Relaxed surfaces of CuInSnSe4 (I-4)

Miller indices refer to the conventional cell with roughly a = 5.8 Å, c = 11.4 Å. A slab's termination, or an adsorbate's site, needn't be the most stable one. Unless it was free, the lattice is the bulk crystal's, which may come from another functional.

A (101) slab (3 Cu, 3 In, 12 Se and 3 Sn atoms), relaxed in r2SCAN with the first 7 atoms held:
21
Lattice="5.7786 0 0 -2.8893 6.3679 0 0 0 28.6169" pbc="T T F"
Se -1.617 5.711 12.32
Cu 2.889 3.746 12.947
Se 4.34 1.862 13.415
Sn 0 6.274 14.234
Se 1.617 4.395 14.904
In 0 2.435 15.521
Se 1.439 0.394 16.297
Se 1.343 1.912 7.107
Se -1.48 4.504 8.246
Cu 0.357 0.242 8.36
Sn 2.816 2.509 8.994
Se 4.437 0.696 9.923
In 0.002 5.017 10.32
Se 1.451 3.03 11.157
Se 4.193 3.036 17.542
Cu 2.833 1.124 18.141
Se 1.4 5.574 18.45
Sn 0.078 3.537 19.425
In -2.508 5.961 20.107
Se 1.761 1.742 20.242
Se -1.307 4.195 21.474

A (100) slab (4 Cu, 4 In, 16 Se and 4 Sn atoms), relaxed in r2SCAN:
28
Lattice="5.7786 0 0 0 11.3493 0 0 0 26.2427" pbc="T T F"
Se 4.214 6.9 7.19
Se 1.277 10.017 7.236
Sn 5.629 8.361 8.54
Cu 3.198 6.129 9.139
In 2.445 10.812 9.323
Se 4.315 4.244 10.005
Se 1.291 1.601 10.172
Se 1.516 7.307 10.258
Se 4.466 9.8 10.45
Cu 0.1 0.046 11.596
In 0 5.713 11.62
Sn 2.949 2.872 11.703
Se 1.469 9.922 12.984
Se 4.527 1.412 13.096
Se 4.141 7.087 13.147
Se 1.42 4.247 13.258
Sn 5.719 8.547 14.54
In 2.889 0.038 14.622
Cu 2.79 5.721 14.647
Se 4.202 4.125 15.793
Se 1.373 1.633 15.984
Se 1.598 7.275 16.07
Se 4.353 9.919 16.238
In 0.444 5.137 16.92
Cu 5.47 0.454 17.104
Sn 3.039 2.686 17.703
Se 1.613 4.343 19.006
Se 4.453 1.226 19.052

A (101) slab (6 Cu, 6 In, 24 Se and 6 Sn atoms), relaxed in r2SCAN with the first 18 atoms held:
42
Lattice="5.7786 0 0 0 12.7357 0 0 0 29.7886" pbc="T T F"
Se 4.161 5.711 12.32
Se 1.272 12.079 12.32
Cu 2.889 3.746 12.947
Cu 0 10.114 12.947
Se 4.34 1.862 13.415
Se 1.45 8.23 13.415
Sn 0 6.274 14.234
Sn 2.889 12.642 14.234
Se 1.617 4.395 14.904
Se 4.507 10.762 14.904
In 0 2.435 15.521
In 2.889 8.803 15.521
Se 1.439 0.394 16.297
Se 4.328 6.762 16.297
Se 4.161 3.089 17.469
Se 1.272 9.457 17.469
Cu 2.889 1.124 18.096
Cu 0 7.492 18.096
Se 1.366 1.95 7.104
Se 4.414 4.451 8.241
Cu 0.407 0.228 8.303
Se 1.34 10.793 8.281
Sn 5.326 8.786 8.704
Cu 2.93 6.029 8.868
Sn 2.862 2.468 9.008
Se 4.444 0.618 9.862
Se 1.412 7.246 9.98
In 2.838 11.3 10.322
In 0.076 5.062 10.372
Se 1.476 3.011 11.149
Se 4.356 9.4 11.142
Se 1.41 5.577 18.408
Se 4.449 11.987 18.363
Sn 2.978 10.105 19.245
Sn 0.06 3.545 19.357
In 3.332 6.046 20
Se 1.611 1.695 20.137
Se 4.605 8.268 20.119
In 5.61 12.527 20.641
Se 4.494 4.277 21.392
Se 1.893 10.895 21.482
Se 3.795 12.252 22.454

A (001) slab (6 Cu, 6 In, 24 Se and 6 Sn atoms), relaxed in r2SCAN with the first 24 atoms held:
42
Lattice="5.7786 0 0 0 11.5572 0 0 0 31.364" pbc="T T F"
Se 1.617 1.439 11.474
Se 4.161 4.34 11.474
Se 1.617 7.218 11.474
Se 4.161 10.118 11.474
Sn 0 2.889 12.845
Sn 0 8.668 12.845
Se 4.328 1.272 14.216
Se 1.45 4.507 14.216
Se 4.328 7.051 14.216
Se 1.45 10.285 14.216
Cu 0 0 15.682
In 2.889 2.889 15.682
Cu 0 5.779 15.682
In 2.889 8.668 15.682
Se 1.272 1.45 17.148
Se 4.507 4.328 17.148
Se 1.272 7.229 17.148
Se 4.507 10.107 17.148
Sn 2.889 0 18.519
Sn 2.889 5.779 18.519
Se 4.34 1.617 19.89
Se 1.439 4.161 19.89
Se 4.34 7.396 19.89
Se 1.439 9.94 19.89
Sn 2.27 1.191 7.684
Se 1.754 10.245 8.54
Se 4.653 1.796 8.569
Se 2.088 4.848 8.559
Se 3.696 6.73 8.553
Cu 2.914 2.896 9.945
In 5.773 5.781 9.971
Cu 2.936 8.572 9.969
In 0.009 11.476 9.995
In 0.051 0.077 21.39
Cu 2.896 2.875 21.401
In 0.008 5.693 21.372
Cu 2.935 8.738 21.433
Se 1.001 2.13 22.811
Se 4.818 3.649 22.805
Se 1.281 7.458 22.799
Se 4.002 10.44 22.837
Sn 4.572 8.049 23.668

A (103) slab (4 Cu, 4 In, 16 Se and 4 Sn atoms), relaxed in r2SCAN with the first 10 atoms held:
28
Lattice="5.7786 0 0 -2.8893 10.3602 0 0 0 26.7395" pbc="T T F"
Se 1.272 8.233 11.298
Se 4.328 1.643 12.107
In 2.889 3.799 12.448
Se -1.272 5.806 12.887
Sn 2.889 7.771 13.239
Se -1.439 9.875 13.5
Cu 0 1.382 14.03
Se 1.272 3.398 14.463
Se 1.439 7.168 15.272
In 0 9.325 15.613
Se 0.731 8.472 7.61
Se 4.261 2.34 7.955
Cu 3.32 0.254 8.393
Se -0.92 6.914 8.633
In 2.876 8.585 9.232
Sn -0.078 2.237 9.945
Se 1.506 0.219 9.959
Se 1.376 4.35 10.371
Cu -0.072 6.287 10.801
Se 4.572 0.925 16.109
Sn 2.91 2.849 16.344
Se 4.216 5.117 16.575
Cu 2.787 6.986 17.337
Se -1.306 8.759 17.8
In 0.384 4.707 18.146
Se 1.498 2.435 18.423
Sn 1.15 8.877 18.872
Se 1.744 6.375 19.49
